Relaxed surfaces of TcMnFe2O6 (R3)

Miller indices refer to the conventional cell with roughly a = 5.1 Å, c = 14.0 Å. A slab's termination, or an adsorbate's site, needn't be the most stable one. Unless it was free, the lattice is the bulk crystal's, which may come from another functional.

A (0001) slab (6 Fe, 3 Mn, 18 O and 3 Tc atoms, net moment 6 μB), relaxed in r2SCAN+U with the first 10 atoms held:
30
Lattice="5.1535 0 0 -2.5768 4.4631 0 0 0 27.5908" pbc="T T F"
Mn 0 2.975 11.848
O 1.531 0.118 12.59
O 4.286 1.267 12.59
O 1.914 3.078 12.59
Tc 2.577 1.488 13.557
Fe 0 0 14.022
O 3.36 0.076 14.846
O 0.963 1.515 14.846
O 3.408 2.871 14.846
Fe 0 2.975 15.743
Mn 0 0 7.61
O 1.909 0.016 7.975
O 4.185 1.645 7.975
O 1.637 2.802 7.975
Tc 0 2.975 8.978
Fe 2.577 1.488 9.181
O 0.803 1.546 10.197
O -1.639 2.995 10.197
O 0.836 4.386 10.197
Fe 0 0 11.109
Mn 2.577 1.488 16.474
O -0.666 1.565 17.213
O 1.555 3.104 17.213
O -0.888 4.258 17.213
Tc 0 0 18.263
Fe 0 2.975 18.606
O 0.754 1.411 19.465
O -1.732 3.105 19.465
O 0.978 4.41 19.465
Fe 2.577 1.488 19.863

A (10-14) slab (8 Fe, 4 Mn, 24 O and 4 Tc atoms, net moment 8 μB), relaxed in r2SCAN+U with the first 18 atoms held:
40
Lattice="5.1535 0 0 0 7.5384 0 0 0 25.2981" pbc="T T F"
O 1.914 2.97 10.781
O 3.36 6.725 10.843
Tc 2.577 4.82 10.994
Fe 2.577 0.972 11.095
Mn 0 2.596 11.43
Fe 0 6.28 11.54
O 0.831 0.503 11.867
O 4.286 4.401 11.893
O 1.531 5.307 12.598
O 3.54 1.574 12.7
O 4.491 6.493 13.521
O 0.783 2.71 13.583
Tc 0 0.804 13.734
Fe 0 4.495 13.835
Mn 2.577 6.119 14.17
Fe 2.577 2.264 14.28
O 1.709 0.385 14.633
O 3.408 4.027 14.607
O 3.641 2.032 7.31
O 0.752 3.115 8.097
O 4.533 6.973 8.062
Tc 4.982 1.227 8.245
Fe 5.135 4.786 8.577
Fe 2.488 2.735 8.74
Mn 2.637 6.62 8.783
O 1.664 0.852 9.047
O 3.222 4.571 9.007
O 4.107 1.772 9.858
O 1.01 5.659 9.975
O 4.135 1.263 15.344
O 1.071 5.133 15.368
O 1.955 2.475 16.27
Fe 2.591 0.339 16.53
O 3.571 6.142 16.505
Tc 2.728 4.259 16.573
Mn 0.108 1.934 16.915
Fe 0.255 5.906 16.96
O 4.258 3.656 17.302
O 0.85 0.089 17.376
O 1.59 4.767 17.866

A (10-17) slab (12 Fe, 6 Mn, 36 O and 6 Tc atoms, net moment 12 μB), relaxed in r2SCAN+U with the first 24 atoms held:
60
Lattice="5.1535 0 0 -2.5768 11.3959 0 0 0 26.1311" pbc="T T F"
Fe 2.577 1.226 11.244
Mn 0 2.883 11.179
O -0.868 4.746 11.195
O 0.783 10.828 11.429
O 1.531 5.795 11.661
Tc 0 9.015 12.034
O 0.831 0.956 12.107
Fe 2.577 10.563 12.213
O -0.663 7.168 12.272
O 3.54 2.195 12.657
Mn 2.577 6.961 12.992
O 1.709 8.824 13.007
Fe 0 5.304 13.057
O 0.783 3.51 13.242
O -1.046 9.874 13.474
Tc 0 1.697 13.846
O 3.408 5.035 13.919
Fe 2.577 3.246 14.025
O 1.914 11.247 14.084
O 0.963 6.274 14.47
O 1.709 1.507 14.82
Mn 0 11.04 14.804
Fe 2.577 9.383 14.869
O 3.36 7.589 15.054
O 3.69 1.229 7.332
O 0.811 2.43 7.789
Fe 0.012 4.116 8.134
Tc -0.13 0.702 8.421
O 3.314 4.07 8.459
Fe 2.538 2.312 8.557
O 2.019 10.308 8.68
O 0.95 5.462 9.052
O 1.69 0.543 9.3
Mn 0.096 10.195 9.46
O 3.368 6.71 9.622
Fe 2.586 8.43 9.661
O 4.159 1.614 9.869
Tc 2.563 4.945 10.137
O 0.666 8.317 10.19
O 1.924 3.007 10.441
Fe -0.018 6.453 10.401
O -1.567 9.589 10.867
O 4.106 2.577 15.29
Tc 2.601 5.797 15.628
O 0.825 9.178 15.8
O 1.967 3.922 16.01
Fe 0.021 7.237 16.065
O -1.577 10.458 16.231
Fe 2.409 2.044 16.556
Mn 0.012 3.751 16.617
O -0.882 5.514 16.607
O 3.407 0.478 17.011
O 1.625 6.66 17.099
O 0.763 1.936 17.483
Fe 0.096 0.166 17.589
Tc 0.033 10.013 17.555
O -0.66 8.205 17.751
Mn 2.575 8.064 18.025
O 1.68 9.831 18.363
O -1.068 10.782 18.75

A (01-12) slab (6 Fe, 3 Mn, 18 O and 3 Tc atoms, net moment 8 μB), relaxed in r2SCAN+U with the first 12 atoms held:
30
Lattice="5.1535 0 0 0 5.5017 0 0 0 25.6934" pbc="T T F"
O 4.491 2.498 10.974
O 3.36 5.185 10.965
O 0.831 4.283 12.368
O 1.709 1.518 12.498
Tc 0 2.451 12.835
Fe 2.577 5.094 12.766
O 4.107 0.897 13.464
O 3.54 3.55 13.509
Fe 2.577 2.038 14.338
Mn 0 4.906 14.413
O 1.914 0.084 14.728
O 0.783 2.772 14.719
O 1.911 4.565 7.192
O 3.368 0.903 8.637
Tc 2.519 4.765 8.719
O 4.103 3.806 8.761
Fe 5.03 1.937 9.067
O 0.999 0.366 9.616
O 1.56 3.335 9.649
Mn 2.559 1.724 10.591
Fe 5.098 4.447 10.554
O 3.36 1.864 16.139
O 4.187 4.517 16.305
Fe 5.122 2.685 16.447
Tc 2.55 0.061 16.651
O 0.988 1.265 17.335
O 1.475 4.034 17.551
Mn 2.527 2.411 18.069
Fe 5.074 5.243 18.07
O 3.383 0.595 18.458
